Relaxed structures from a DFT study of these cases:
- bis(tert-butylimido)bis(dimethylamido)molybdenum adsorbed on a full inhibitor layer of aniline (bound by aniline → C6H6N* + ½ H2; 2.0 per nm²) on bare W(110)
- the reaction [C6H5N]H* + Mo(NtBu)2(NMe2)2 → [C6H5N]Mo(NtBu)2(NMe2)* + HNMe2 (Mo(NtBu)2(NMe2)2 = bis(tert-butylimido)bis(dimethylamido)molybdenum) at a full inhibitor layer of aniline (bound by aniline → C6H6N* + ½ H2; 2.0 per nm²) on bare W(110)
- the reaction Mo(NtBu)2(NMe2)2 → Mo(NtBu)2(NMe2)* + NMe2* (Mo(NtBu)2(NMe2)2 = bis(tert-butylimido)bis(dimethylamido)molybdenum) at a full inhibitor layer of aniline (bound by aniline → C6H6N* + ½ H2; 2.0 per nm²) on bare W(110)
- the reaction Mo(NtBu)2(NMe2)2 → Mo(NtBu)(NMe2)2* + NtBu* (Mo(NtBu)2(NMe2)2 = bis(tert-butylimido)bis(dimethylamido)molybdenum) at a full inhibitor layer of aniline (bound by aniline → C6H6N* + ½ H2; 2.0 per nm²) on bare W(110)
- bis(tert-butylimido)bis(dimethylamido)molybdenum adsorbed on a full inhibitor layer of aniline (bound by aniline → C6H6N* + ½ H2; 2.0 per nm²), less one molecule per cell, on bare W(110)
- the reaction Mo(NtBu)2(NMe2)2 → Mo(NtBu)2(NMe2)* + NMe2* (Mo(NtBu)2(NMe2)2 = bis(tert-butylimido)bis(dimethylamido)molybdenum) at a full inhibitor layer of aniline (bound by aniline → C6H6N* + ½ H2; 2.0 per nm²), less one molecule per cell, on bare W(110)

They can include metastable forms and reference structures, such as a clean host or a free molecule. Learned potentials proposed many of the starting structures, and made any amorphous part.

A slab (C30H48MoN7W84), relaxed in r2SCAN+rVV10 with the first 42 atoms held:
170
Lattice="12.9382 0 0 -5.9863 11.47 0 0 0 30" pbc="T T F"
W 3.862 0.273 6
W 11.586 0.819 6
W 6.373 1.365 6
W 1.159 1.912 6
W 8.883 2.458 6
W 3.669 3.004 6
W -1.545 3.55 6
W 6.179 4.096 6
W 0.965 4.643 6
W 8.69 5.189 6
W 3.476 5.735 6
W -1.738 6.281 6
W 5.986 6.827 6
W 0.772 7.374 6
W 8.497 7.92 6
W 3.283 8.466 6
W -1.931 9.012 6
W 5.793 9.558 6
W 0.579 10.104 6
W -4.635 10.651 6
W 3.09 11.197 6
W 0 0 8.235
W 7.724 0.546 8.235
W 2.51 1.092 8.235
W 10.235 1.639 8.235
W 5.021 2.185 8.235
W -0.193 2.731 8.235
W 7.531 3.277 8.235
W 2.317 3.823 8.235
W 10.042 4.37 8.235
W 4.828 4.916 8.235
W -0.386 5.462 8.235
W 7.338 6.008 8.235
W 2.124 6.554 8.235
W -3.09 7.101 8.235
W 4.635 7.647 8.235
W -0.579 8.193 8.235
W 7.145 8.739 8.235
W 1.931 9.285 8.235
W -3.283 9.832 8.235
W 4.441 10.378 8.235
W -0.772 10.924 8.235
W 8.87 2.477 10.448
W 8.482 7.946 10.443
W 3.87 0.276 10.513
W 11.591 0.833 10.475
W 6.368 1.345 10.463
W 1.178 1.904 10.484
W 3.693 3.002 10.485
W -1.561 3.547 10.475
W 6.171 4.058 10.475
W 0.956 4.631 10.471
W 8.688 5.208 10.455
W 3.471 5.728 10.451
W -1.712 6.272 10.456
W 5.974 6.824 10.459
W 0.769 7.369 10.472
W 3.283 8.477 10.474
W -1.947 8.998 10.492
W 5.791 9.589 10.476
W 0.57 10.091 10.477
W -4.635 10.656 10.468
W 3.1 11.211 10.47
W 7.683 0.534 12.607
W 2.537 1.078 12.616
W 7.502 3.278 12.552
W -0.405 5.451 12.647
W 7.358 5.961 12.623
W -3.105 7.001 12.601
W 4.699 7.695 12.621
W 7.156 8.721 12.587
W 1.963 9.31 12.615
W -0.752 10.92 12.629
W 10.163 1.661 12.698
W -0.177 2.722 12.734
W 2.292 3.823 12.709
W 10.087 4.367 12.708
W 4.861 4.948 12.669
W 2.17 6.549 12.681
W -0.507 8.171 12.692
W 4.452 10.387 12.697
W 6.955 11.456 12.74
W -3.285 9.838 12.799
W 5.017 2.213 13.013
N -0.6 6.869 14.396
N 10.035 3.088 14.453
C 4.083 6.347 14.538
C 8.604 7.089 14.499
C -1.898 7.404 14.614
C 8.455 8.576 14.586
C 11.036 2.125 14.709
C 4.094 3.858 14.708
C -3.017 6.501 14.725
C 10.533 0.759 14.788
C 0.404 1.347 14.822
C 4.831 5.11 14.816
C 1.949 5.167 14.822
C 2.638 6.437 14.82
H 4.643 7.27 14.815
C 5.52 11.14 14.754
C -0.496 2.499 14.883
C 2.629 3.891 14.851
H 7.752 6.484 14.866
C -2.054 8.818 14.913
C 6.914 11.46 14.949
N 4.765 2.628 14.956
H 9.176 2.885 14.958
H 7.482 8.904 14.982
C -3.349 9.389 15.014
H 1.43 1.511 15.142
H 0.09 7.106 15.105
H 5.205 10.168 15.141
H 6.848 1.263 15.249
H 0.933 5.148 15.201
H -2.876 5.524 15.174
H 9.608 0.595 15.319
H -1.061 11.398 15.324
H 5.762 5.119 15.372
H -1.216 9.319 15.367
H 0.424 10.405 15.414
H -5.373 10.758 15.444
H 2.201 3.114 15.47
H 2.29 7.24 15.466
H -0.259 3.318 15.559
H -3.485 10.28 15.615
C -0.186 11.152 15.937
N 6.571 0.897 16.174
H 2.298 11.17 16.531
H 8.678 4.695 16.71
H -0.533 10.764 16.893
C 7.758 0.562 16.961
H 8.427 1.418 17.005
Mo 5.177 2.526 17.101
H 3.249 5.817 17.204
H 9.332 3.166 17.318
H 1.677 4.007 17.463
N 3.769 3.822 17.643
C 8.915 4.13 17.614
H 4.959 5.543 17.551
N 6.59 3.43 17.65
C 3.952 5.245 17.822
H 2.255 2.387 17.893
H 7.45 0.311 17.975
C 2.429 3.452 18.042
H -2.38 10.183 18.031
N 4.604 1.226 18.148
H 7.061 6.034 18.13
H 9.687 4.669 18.17
H -3.654 11.338 18.444
C 7.649 3.966 18.466
C -2.766 10.826 18.824
H 3.769 5.522 18.873
C 7.227 5.356 18.969
H -0.057 10.444 19.015
H 2.259 3.697 19.103
C 4.278 0.379 19.265
H 8.246 2.068 19.341
H 6.308 5.29 19.552
H 8.016 5.776 19.598
C 7.92 3.056 19.668
H -3.065 10.193 19.664
C -0.459 11.116 19.774
H 6.3 0.366 20.051
H 2.782 1.708 20.12
H 7.011 2.94 20.261
H 8.702 3.482 20.302
C 3.719 1.237 20.412
H 4.431 2.02 20.674
H -0.709 10.52 20.655
H 3.535 0.617 21.292

A slab (C28H41MoN6W84), relaxed in r2SCAN+rVV10 with the first 42 atoms held:
160
Lattice="12.9382 0 0 -5.9863 11.47 0 0 0 30" pbc="T T F"
W 3.862 0.273 6
W 11.586 0.819 6
W 6.373 1.365 6
W 1.159 1.912 6
W 8.883 2.458 6
W 3.669 3.004 6
W -1.545 3.55 6
W 6.179 4.096 6
W 0.965 4.643 6
W 8.69 5.189 6
W 3.476 5.735 6
W -1.738 6.281 6
W 5.986 6.827 6
W 0.772 7.374 6
W 8.497 7.92 6
W 3.283 8.466 6
W -1.931 9.012 6
W 5.793 9.558 6
W 0.579 10.104 6
W -4.635 10.651 6
W 3.09 11.197 6
W 0 0 8.235
W 7.724 0.546 8.235
W 2.51 1.092 8.235
W 10.235 1.639 8.235
W 5.021 2.185 8.235
W -0.193 2.731 8.235
W 7.531 3.277 8.235
W 2.317 3.823 8.235
W 10.042 4.37 8.235
W 4.828 4.916 8.235
W -0.386 5.462 8.235
W 7.338 6.008 8.235
W 2.124 6.554 8.235
W -3.09 7.101 8.235
W 4.635 7.647 8.235
W -0.579 8.193 8.235
W 7.145 8.739 8.235
W 1.931 9.285 8.235
W -3.283 9.832 8.235
W 4.441 10.378 8.235
W -0.772 10.924 8.235
W 8.87 2.475 10.447
W 8.485 7.945 10.448
W 3.865 0.271 10.503
W 11.587 0.834 10.478
W 6.373 1.339 10.455
W 1.173 1.907 10.483
W 3.693 3.005 10.478
W -1.561 3.552 10.476
W 6.173 4.064 10.47
W 0.955 4.635 10.477
W 8.691 5.212 10.459
W 3.471 5.73 10.457
W -1.71 6.275 10.46
W 5.974 6.822 10.464
W 0.774 7.37 10.473
W 3.284 8.475 10.478
W -1.947 8.996 10.484
W 5.788 9.587 10.478
W 0.571 10.091 10.476
W -4.642 10.657 10.462
W 3.098 11.211 10.478
W 7.503 3.273 12.542
W 7.69 0.521 12.619
W 2.524 1.076 12.606
W 7.369 5.961 12.63
W -3.098 7.005 12.625
W 4.703 7.676 12.636
W 7.148 8.721 12.587
W 1.975 9.304 12.625
W -0.753 10.909 12.629
W 10.158 1.661 12.705
W -0.182 2.731 12.735
W 2.295 3.828 12.714
W 10.093 4.372 12.7
W 4.861 4.948 12.681
W -0.408 5.465 12.664
W 2.174 6.547 12.691
W -0.5 8.182 12.678
W 4.455 10.377 12.698
W 6.947 11.466 12.74
W -3.295 9.845 12.78
W 5.01 2.173 12.862
N -0.587 6.958 14.418
N 10.044 3.128 14.455
C 8.623 7.151 14.536
C 4.137 6.292 14.587
C -1.877 7.524 14.625
C -4.487 8.634 14.576
C 11.043 2.162 14.708
C 4.06 3.808 14.702
C 10.523 0.807 14.805
C 0.4 1.357 14.82
N 4.689 2.528 14.81
C 4.839 5.024 14.844
C 1.96 5.172 14.829
C 2.689 6.417 14.843
C -2.987 6.616 14.784
C 5.493 11.174 14.755
C 12.878 0.005 14.947
C -0.486 2.521 14.881
C 2.599 3.868 14.86
H 7.783 6.544 14.92
H 4.718 7.192 14.879
C -2.051 8.964 14.863
H 9.188 2.921 14.961
H 7.469 8.955 14.956
C -3.37 9.478 14.984
H 1.426 1.506 15.146
H 0.114 7.214 15.109
H 5.166 10.205 15.142
H 0.946 5.185 15.214
H -2.824 5.644 15.232
H -1.246 9.551 15.285
H 9.606 0.669 15.359
H 5.784 4.987 15.369
H 2.154 3.109 15.492
H 2.356 7.221 15.494
H -3.523 10.392 15.542
H -5.407 10.769 15.452
H -0.239 3.341 15.551
H 0.71 9.239 15.937
H 2.075 11.211 15.886
H 7.706 4.465 16.251
Mo 4.955 1.798 16.644
N 5.59 0.141 16.717
C 0.525 9.351 17.011
C 1.994 11.343 16.969
H 8.642 3.234 17.115
H 8.083 0.933 17.209
C 8.045 4.14 17.239
H -0.457 8.94 17.257
C 0.623 10.83 17.403
N 3.212 1.745 17.549
N 5.975 2.923 17.513
H 5.687 5.578 17.504
H 1.284 8.778 17.55
H 2.801 10.783 17.452
H -2.994 11.134 17.625
H 1.467 0.579 17.695
H 3.154 3.842 17.724
H 8.686 4.918 17.661
H 1.589 3.037 17.9
C 2.519 0.562 18.017
C 2.662 2.957 18.128
C 6.85 3.861 18.161
C 6.073 5.157 18.433
H 6.721 5.895 18.911
C 0.43 10.967 18.917
H 2.525 0.509 19.116
H 5.229 4.955 19.094
H 6.479 0.545 19.21
H 2.775 2.96 19.222
H -0.553 10.587 19.206
H 7.929 2.367 19.309
C 7.353 3.276 19.486
H 1.194 10.4 19.455
H 7.994 3.997 19.999
H 6.511 3.033 20.137

A slab (C24H42MoN6W84), relaxed in r2SCAN+rVV10 with the first 42 atoms held:
157
Lattice="12.9382 0 0 -5.9863 11.47 0 0 0 27.5" pbc="T T F"
W 3.862 0.273 6
W 11.586 0.819 6
W 6.373 1.365 6
W 1.159 1.912 6
W 8.883 2.458 6
W 3.669 3.004 6
W -1.545 3.55 6
W 6.179 4.096 6
W 0.965 4.643 6
W 8.69 5.189 6
W 3.476 5.735 6
W -1.738 6.281 6
W 5.986 6.827 6
W 0.772 7.374 6
W 8.497 7.92 6
W 3.283 8.466 6
W -1.931 9.012 6
W 5.793 9.558 6
W 0.579 10.104 6
W -4.635 10.651 6
W 3.09 11.197 6
W 0 0 8.235
W 7.724 0.546 8.235
W 2.51 1.092 8.235
W 10.235 1.639 8.235
W 5.021 2.185 8.235
W -0.193 2.731 8.235
W 7.531 3.277 8.235
W 2.317 3.823 8.235
W 10.042 4.37 8.235
W 4.828 4.916 8.235
W -0.386 5.462 8.235
W 7.338 6.008 8.235
W 2.124 6.554 8.235
W -3.09 7.101 8.235
W 4.635 7.647 8.235
W -0.579 8.193 8.235
W 7.145 8.739 8.235
W 1.931 9.285 8.235
W -3.283 9.832 8.235
W 4.441 10.378 8.235
W -0.772 10.924 8.235
W 6.381 1.345 10.434
W 8.871 2.477 10.434
W 3.861 0.283 10.474
W 11.597 0.825 10.473
W 1.17 1.903 10.504
W 3.681 3.013 10.506
W -1.569 3.549 10.474
W 6.18 4.078 10.455
W 0.935 4.639 10.451
W 8.706 5.219 10.473
W 3.463 5.725 10.477
W -1.733 6.303 10.499
W 5.966 6.813 10.482
W 0.764 7.382 10.464
W 8.504 7.916 10.472
W 3.292 8.471 10.475
W -1.936 8.985 10.497
W 5.805 9.569 10.505
W 0.576 10.077 10.461
W -4.624 10.659 10.469
W 3.103 11.203 10.47
W 7.493 3.253 12.527
W 7.714 0.54 12.579
W -0.444 5.478 12.619
W 7.353 5.978 12.576
W 2.083 6.573 12.6
W 4.651 7.633 12.649
W 7.177 8.696 12.601
W 1.987 9.287 12.584
W -3.277 9.84 12.598
W -0.741 10.91 12.564
W 2.57 1.054 12.711
W 10.174 1.64 12.664
W 5.035 2.162 12.667
W -0.184 2.733 12.728
W 2.214 3.916 12.709
W 10.091 4.385 12.679
W 4.479 10.37 12.715
W 4.931 4.887 12.808
W -0.603 8.19 12.85
W -5.942 11.439 12.775
W -3.079 7.131 12.918
N 3.802 1.846 14.398
N 9.966 3.06 14.394
C 3.807 3.256 14.637
C 2.585 5.397 14.577
C 3.95 6.053 14.578
H 0.174 11.006 14.561
C 10.942 2.09 14.698
C 5.481 11.119 14.74
C 10.457 0.717 14.775
C 2.531 3.934 14.812
C 0.33 1.365 14.916
C -0.6 2.474 14.875
H 9.087 2.86 14.867
H 3.976 7.124 14.861
N -0.208 8.949 14.929
H -1.576 10.56 14.906
C 5.044 3.897 15.002
H 7.237 7.605 14.966
H 1.872 9.374 15.015
C 6.871 11.469 14.987
C 5.099 5.304 15.058
H 1.786 5.909 15.122
N 9.272 6.993 15.074
H 5.187 10.141 15.133
H 4.181 1.29 15.159
H -4.529 8.924 15.189
C -0.531 10.353 15.159
H 9.533 0.528 15.314
H 1.338 1.575 15.255
H 5.893 3.293 15.307
H 8.091 5.245 15.303
H -0.384 3.372 15.439
H 5.948 5.818 15.485
H 1.409 7.702 15.463
C 8.178 7.898 15.475
C 1.115 8.741 15.532
H -5.417 10.757 15.474
H 1.844 3.541 15.556
H 9.821 5.021 15.598
C 8.993 5.705 15.74
Mo -1.77 7.734 15.717
H -0.361 10.646 16.202
H -3.49 11.179 16.283
N -0.943 6.419 16.565
H 8.017 7.843 16.556
H 1.117 9.054 16.585
H 8.825 5.866 16.813
N -2.348 8.902 16.903
H 3.983 0.296 17.049
H 0.748 4.393 17.118
C -2.959 11.272 17.232
H -0.912 3.845 17.423
C -0.106 4.48 17.792
H 1.453 6.727 17.752
H -4.903 9.554 17.825
H 2.445 0.445 17.896
C -0.563 5.936 17.885
C -2.751 9.889 17.877
C 0.59 6.792 18.418
H -2.563 5.364 18.494
H 0.285 7.836 18.494
C -4.075 9.454 18.527
H -0.702 10.225 18.514
H 0.195 4.116 18.778
C -1.761 6.02 18.837
H -2.141 7.04 18.874
H -4.021 8.418 18.864
C -1.671 9.998 18.963
H 0.893 6.441 19.407
H -4.283 10.093 19.388
H -1.582 9.066 19.521
H -1.924 10.8 19.661
H -1.469 5.71 19.843

A slab (C24H42MoN6W84), relaxed in r2SCAN+rVV10 with the first 42 atoms held:
157
Lattice="12.9382 0 0 -5.9863 11.47 0 0 0 27.5" pbc="T T F"
W 3.862 0.273 6
W 11.586 0.819 6
W 6.373 1.365 6
W 1.159 1.912 6
W 8.883 2.458 6
W 3.669 3.004 6
W -1.545 3.55 6
W 6.179 4.096 6
W 0.965 4.643 6
W 8.69 5.189 6
W 3.476 5.735 6
W -1.738 6.281 6
W 5.986 6.827 6
W 0.772 7.374 6
W 8.497 7.92 6
W 3.283 8.466 6
W -1.931 9.012 6
W 5.793 9.558 6
W 0.579 10.104 6
W -4.635 10.651 6
W 3.09 11.197 6
W 0 0 8.235
W 7.724 0.546 8.235
W 2.51 1.092 8.235
W 10.235 1.639 8.235
W 5.021 2.185 8.235
W -0.193 2.731 8.235
W 7.531 3.277 8.235
W 2.317 3.823 8.235
W 10.042 4.37 8.235
W 4.828 4.916 8.235
W -0.386 5.462 8.235
W 7.338 6.008 8.235
W 2.124 6.554 8.235
W -3.09 7.101 8.235
W 4.635 7.647 8.235
W -0.579 8.193 8.235
W 7.145 8.739 8.235
W 1.931 9.285 8.235
W -3.283 9.832 8.235
W 4.441 10.378 8.235
W -0.772 10.924 8.235
W 6.382 1.34 10.441
W 8.88 2.467 10.448
W 0.946 4.661 10.429
W 3.855 0.285 10.475
W 11.591 0.802 10.47
W 1.167 1.915 10.488
W 3.68 3.011 10.511
W -1.566 3.549 10.478
W 6.185 4.072 10.458
W 8.705 5.213 10.484
W 3.462 5.72 10.474
W -1.737 6.302 10.505
W 5.967 6.809 10.485
W 0.761 7.384 10.461
W 8.497 7.915 10.482
W 3.295 8.476 10.484
W -1.943 8.987 10.497
W 5.809 9.554 10.487
W 0.574 10.082 10.462
W -4.629 10.656 10.467
W 3.112 11.204 10.481
W 7.49 3.249 12.53
W 7.713 0.524 12.599
W -0.168 2.786 12.585
W -0.449 5.474 12.634
W 7.354 5.98 12.588
W 2.075 6.56 12.592
W 4.634 7.609 12.646
W 7.134 8.718 12.601
W 1.95 9.269 12.582
W -3.302 9.852 12.595
W -0.747 10.914 12.566
W 0.017 0.016 12.73
W 2.538 1.049 12.737
W 10.182 1.617 12.684
W 5.016 2.159 12.681
W 2.207 3.9 12.716
W 10.094 4.359 12.701
W 4.945 4.878 12.805
W -0.622 8.185 12.833
W 4.444 10.32 12.829
W -3.092 7.127 12.904
N 3.774 1.81 14.423
N 9.889 2.988 14.44
C 11.974 1.695 14.503
C 2.598 5.377 14.56
C 3.962 6.032 14.571
H -0.019 11.005 14.557
H -0.42 2.647 14.715
C 3.801 3.219 14.658
C 9.79 0.563 14.831
C 10.548 1.794 14.801
H 8.937 2.929 14.804
C 2.538 3.917 14.82
C -0.238 0.473 14.867
H 3.993 7.1 14.866
N -0.231 8.915 14.924
C 5.931 10.729 14.885
C 5.047 3.86 14.993
C 5.108 5.27 15.045
H 7.306 7.684 15.042
H 1.821 9.455 14.991
H -1.722 10.416 14.975
C 4.47 10.735 14.985
H 1.791 5.906 15.076
N -3.636 6.974 15.073
H 8.747 0.617 15.153
H 4.18 1.251 15.169
H -4.392 8.951 15.196
C -0.657 10.288 15.174
H 5.897 3.257 15.297
H 8.027 5.299 15.331
H 6.406 9.842 15.288
H 1.457 7.754 15.432
H 0.646 0.556 15.49
H 5.959 5.78 15.475
C 8.278 7.941 15.508
C 1.106 8.776 15.511
H 1.847 3.522 15.557
H 9.748 4.972 15.573
H 4.019 10.006 15.65
C 8.966 5.704 15.742
Mo -1.687 7.578 15.691
H -0.449 10.599 16.205
N -0.827 6.171 16.326
H 0.066 3.682 16.373
H 8.163 7.913 16.597
H 1.101 9.078 16.569
H 8.839 5.867 16.821
H -2.746 11.256 16.817
H -1.6 3.686 16.946
N -2.216 8.588 17.037
H -4.277 10.389 16.981
H 1.693 5.485 17.095
C -0.574 3.941 17.215
C -0.445 5.435 17.519
C -3.378 10.702 17.513
C 1.004 5.778 17.887
H -0.276 3.343 18.08
H 1.103 6.852 18.06
C -2.637 9.485 18.087
H -0.724 10.524 18.229
H -3.676 11.379 18.318
H -2.395 5.595 18.458
H 8.465 8.405 18.548
C -1.35 5.796 18.698
H 1.29 5.252 18.801
H -1.25 6.855 18.932
C -1.397 9.949 18.866
C -3.572 8.746 19.058
H -0.847 9.091 19.257
H -3.076 7.882 19.497
H -1.073 5.21 19.578
H -1.697 10.583 19.704
H -3.874 9.422 19.861

A slab (C24H42MoN6W84), relaxed in r2SCAN+rVV10 with the first 42 atoms held:
157
Lattice="12.9382 0 0 -5.9863 11.47 0 0 0 27.5" pbc="T T F"
W 3.862 0.273 6
W 11.586 0.819 6
W 6.373 1.365 6
W 1.159 1.912 6
W 8.883 2.458 6
W 3.669 3.004 6
W -1.545 3.55 6
W 6.179 4.096 6
W 0.965 4.643 6
W 8.69 5.189 6
W 3.476 5.735 6
W -1.738 6.281 6
W 5.986 6.827 6
W 0.772 7.374 6
W 8.497 7.92 6
W 3.283 8.466 6
W -1.931 9.012 6
W 5.793 9.558 6
W 0.579 10.104 6
W -4.635 10.651 6
W 3.09 11.197 6
W 0 0 8.235
W 7.724 0.546 8.235
W 2.51 1.092 8.235
W 10.235 1.639 8.235
W 5.021 2.185 8.235
W -0.193 2.731 8.235
W 7.531 3.277 8.235
W 2.317 3.823 8.235
W 10.042 4.37 8.235
W 4.828 4.916 8.235
W -0.386 5.462 8.235
W 7.338 6.008 8.235
W 2.124 6.554 8.235
W -3.09 7.101 8.235
W 4.635 7.647 8.235
W -0.579 8.193 8.235
W 7.145 8.739 8.235
W 1.931 9.285 8.235
W -3.283 9.832 8.235
W 4.441 10.378 8.235
W -0.772 10.924 8.235
W 6.368 1.344 10.429
W 8.871 2.469 10.443
W 6.192 4.077 10.441
W 0.941 4.637 10.444
W 0.785 7.388 10.446
W 3.864 0.275 10.474
W 11.587 0.815 10.488
W 1.166 1.906 10.488
W 3.682 3.008 10.496
W -1.575 3.552 10.472
W 8.708 5.224 10.469
W 3.471 5.727 10.47
W -1.73 6.291 10.479
W 5.971 6.816 10.476
W 8.503 7.926 10.475
W 3.301 8.491 10.51
W -1.945 8.997 10.481
W 5.806 9.57 10.506
W 0.572 10.084 10.474
W -4.631 10.66 10.47
W 3.1 11.189 10.502
W 7.521 3.267 12.517
W 7.656 0.562 12.565
W -0.427 5.467 12.596
W 7.371 5.987 12.601
W 2.092 6.59 12.609
W 4.688 7.602 12.63
W 7.141 8.7 12.607
W -3.273 9.859 12.623
W -0.763 10.863 12.613
W 2.55 1.064 12.689
W 10.188 1.655 12.684
W 5.015 2.154 12.659
W -0.18 2.756 12.72
W 2.252 3.927 12.689
W 10.097 4.386 12.701
W -0.536 8.18 12.69
W 1.963 9.251 12.732
W -5.942 11.435 12.735
W 4.983 4.875 12.758
W -3.111 7.128 12.829
W 4.367 10.495 12.901
N 3.786 1.745 14.358
N 10.121 3.052 14.411
C 2.765 5.356 14.545
H 7.842 0.495 14.642
C 11.185 2.122 14.58
C 4.147 5.941 14.564
N 2.833 10.009 14.552
C 3.853 3.137 14.651
C 10.703 0.721 14.75
C 0.552 1.404 14.771
C 2.624 3.903 14.793
C 5.735 11.143 14.846
C -0.382 2.521 14.858
C 5.143 3.719 14.91
H 4.22 6.987 14.872
C 0.165 0.041 14.96
H 1.575 1.619 15.05
H 9.321 2.845 15.003
C 5.278 5.131 14.98
H 1.998 5.959 15.048
N -3.413 7.226 15.025
H 4.148 1.096 15.05
H 8.18 8.858 15.062
H 5.972 3.076 15.192
Mo -1.681 8.474 15.157
C 1.945 10.989 15.19
H 7.427 7.262 15.284
H 4.197 8.614 15.333
H 5.473 10.211 15.332
H 0.946 10.576 15.346
H 9.874 0.644 15.443
H 6.16 5.581 15.417
H -5.1 10.827 15.387
H -0.184 3.329 15.548
H 1.893 3.562 15.521
H -2.42 5.421 15.458
C 8.306 7.876 15.528
H 8.754 5.338 15.554
C 3.272 9.107 15.623
C 9.632 5.963 15.77
H 2.511 8.36 15.849
N -2.208 10.115 15.775
H 0.185 5.271 15.941
H 2.332 11.314 16.169
N -0.773 7.61 16.401
H 3.48 9.673 16.542
H 8.352 8.001 16.615
H 2.18 0.659 16.71
H 9.675 6.16 16.849
H 3.794 1.394 16.851
H 1.91 6.924 16.934
H -1.152 4.856 17.022
C -0.164 5.312 16.976
C -2.233 10.68 17.141
H -0.214 11.455 17.094
C 3.134 0.613 17.232
C -0.197 6.776 17.433
H 0.512 4.727 17.605
C 1.24 7.211 17.743
H -4.145 9.846 17.731
H -0.333 9.785 17.671
C -0.808 10.764 17.697
H 1.304 8.29 17.891
H -2.776 8.74 17.955
C -3.099 9.776 18.034
H 2.952 0.849 18.283
H -2.063 6.643 18.552
H 1.585 6.712 18.652
C -1.016 6.893 18.727
H -0.822 11.135 18.726
H -0.964 7.906 19.128
H -3.028 10.094 19.078
H -0.62 6.204 19.477
